Relaxed surfaces of Ba8ZrTi7O24 (I4mm)

Miller indices refer to the conventional cell with roughly a = 8.1 Å, c = 16.9 Å. A slab's termination, or an adsorbate's site, needn't be the most stable one. Unless it was free, the lattice is the bulk crystal's, which may come from another functional.

A (100) slab (40 Ba, 120 O, 35 Ti and 5 Zr atoms), relaxed in r2SCAN+rVV10 with the first 80 atoms held:
200
Lattice="7.9975 0 0 0 16.2745 0 0 0 33.8671" pbc="T T F"
O 1.927 1.938 13.971
O 6.071 1.938 13.971
Zr 3.999 2.027 13.971
Ti 0 2.115 13.971
O 0 3.953 13.971
O 3.999 4.07 13.971
O 1.992 6.04 13.971
O 6.005 6.04 13.971
Ti 3.999 6.113 13.971
Ti 0 6.167 13.971
O 0 7.991 13.971
O 3.999 8.014 13.971
O 2.008 10.108 13.971
O 5.989 10.108 13.971
Ti 3.999 10.222 13.971
Ti 0 10.252 13.971
O 0 12.09 13.971
O 3.999 12.093 13.971
O 2.005 14.158 13.971
O 5.992 14.158 13.971
Ti 0 14.304 13.971
Ti 3.999 14.263 13.971
O 0 16.128 13.971
O 3.999 16.122 13.971
Ba 2.031 8.107 15.938
Ba 5.966 8.107 15.938
O 0 10.075 15.897
O 3.999 1.938 16.043
O 0 1.971 15.979
Ba 1.984 4.081 15.986
Ba 6.014 4.081 15.986
O 0 6.021 15.976
O 3.999 6.04 15.978
O 3.999 10.108 15.962
Ba 2.015 12.218 15.955
Ba 5.982 12.218 15.955
O 0 14.177 15.963
O 3.999 14.158 15.964
Ba 1.967 16.244 16.002
Ba 6.03 16.244 16.002
O 1.991 1.971 17.97
O 6.007 1.971 17.97
Ti 0 2.085 17.97
Ti 3.999 2.115 17.97
O 0 3.955 17.97
O 3.999 3.953 17.97
O 1.993 6.021 17.97
O 6.004 6.021 17.97
Ti 0 6.126 17.97
Ti 3.999 6.167 17.97
O 0 7.985 17.97
O 3.999 7.991 17.97
O 2.072 10.075 17.97
O 5.925 10.075 17.97
Zr 0 10.164 17.97
Ti 3.999 10.252 17.97
O 3.999 12.09 17.97
O 0 12.208 17.97
O 2.007 14.177 17.97
O 5.991 14.177 17.97
Ti 0 14.25 17.97
Ti 3.999 14.304 17.97
O 3.999 16.128 17.97
O 0 16.152 17.97
O 3.999 1.938 19.896
Ba 1.967 16.244 19.937
Ba 6.03 16.244 19.937
O 0 1.971 19.96
Ba 1.984 4.081 19.953
Ba 6.014 4.081 19.953
O 0 6.021 19.963
O 3.999 6.04 19.962
Ba 2.031 8.107 20.001
Ba 5.966 8.107 20.001
O 0 10.075 20.042
O 3.999 10.108 19.978
Ba 2.015 12.218 19.985
Ba 5.982 12.218 19.985
O 0 14.177 19.976
O 3.999 14.158 19.975
O 0 10.095 7.873
O 3.999 1.948 8.018
O 0 1.97 8.042
O 0 6.001 8.038
O 3.999 6.025 8.033
O 3.999 10.099 8.023
O 0 14.215 8.026
O 3.999 14.153 8.035
Ba 1.993 0.01 8.094
Ba 6.004 0.01 8.094
Ba 1.999 4.044 8.091
Ba 5.998 4.044 8.091
Ba 2.029 8.091 8.056
Ba 5.969 8.091 8.056
Ba 2.017 12.23 8.059
Ba 5.981 12.23 8.059
Ti 0 2.047 9.939
O 1.997 1.977 9.94
O 6.001 1.977 9.94
Ti 3.999 2.082 9.917
O 3.999 3.966 9.936
Ti 0 6.082 9.923
Ti 3.999 6.138 9.934
O 0 7.997 9.925
O 3.999 8.012 9.94
Zr 0 10.148 9.92
O 2.067 10.085 9.941
O 5.93 10.085 9.941
Ti 3.999 10.228 9.915
O 3.999 12.114 9.942
O 0 12.224 9.923
Ti 0 14.252 9.911
Ti 3.999 14.292 9.924
O 3.999 16.166 9.937
O 0 3.977 9.956
O 1.998 6.02 9.953
O 6 6.02 9.953
O 2.003 14.197 9.95
O 5.994 14.197 9.95
O 0 16.204 9.958
O 3.999 1.945 11.89
O 0 1.972 11.976
Ba 1.983 4.08 11.984
Ba 6.014 4.08 11.984
O 0 6.023 11.986
O 3.999 6.039 11.975
Ba 2.028 8.106 12.025
Ba 5.969 8.106 12.025
O 0 10.086 12.033
O 3.999 10.106 11.994
Ba 2.015 12.216 12.01
Ba 5.982 12.216 12.01
O 0 14.179 11.996
O 3.999 14.163 11.99
Ba 1.968 16.236 11.972
Ba 6.029 16.236 11.972
Ti 0 2.12 21.93
O 3.999 4.063 21.95
Ti 3.999 6.119 21.939
Ti 0 6.175 21.938
Ti 3.999 10.227 21.939
O 2.004 14.149 21.948
O 5.994 14.149 21.948
Ti 0 14.318 21.941
Ti 3.999 14.278 21.943
O 1.924 1.931 21.963
O 6.074 1.931 21.963
Zr 3.999 2.032 21.961
O 0 3.943 21.96
O 1.988 6.036 21.954
O 6.01 6.036 21.954
O 0 7.992 21.972
O 3.999 8 21.966
O 2.005 10.089 21.976
O 5.993 10.089 21.976
Ti 0 10.241 21.976
O 0 12.06 21.968
O 3.999 12.071 21.96
O 0 16.124 21.957
O 3.999 16.123 21.953
O 0 14.158 23.939
O 3.999 14.169 23.925
O 0 1.963 23.984
O 0 6.019 23.958
O 3.999 6.009 23.961
Ba 2.023 8.108 24.035
Ba 5.974 8.108 24.035
O 0 10.084 23.986
O 3.999 10.097 23.962
Ba 1.996 12.204 24.026
Ba 6.002 12.204 24.026
O 3.999 1.962 24.051
Ba 1.994 4.054 24.063
Ba 6.003 4.054 24.063
Ba 1.974 16.247 24.097
Ba 6.023 16.247 24.097
Ti 0 2.097 25.839
Ti 0 6.12 25.814
Ti 3.999 6.14 25.824
Ti 3.999 10.284 25.825
Ti 0 14.254 25.815
Ti 3.999 14.3 25.804
Ti 3.999 2.097 25.902
O 0 3.891 25.94
O 1.983 5.966 25.923
O 6.015 5.966 25.923
O 3.999 7.893 25.932
O 3.999 12.064 25.899
O 2.02 14.134 25.892
O 5.978 14.134 25.892
O 0 16.06 25.946
O 3.999 16.081 25.941
O 1.992 1.921 25.981
O 6.005 1.921 25.981
O 3.999 3.874 25.985
O 0 7.926 25.977
O 2.092 10.04 26.039
O 5.905 10.04 26.039
Zr 0 10.182 25.997
O 0 12.164 25.995
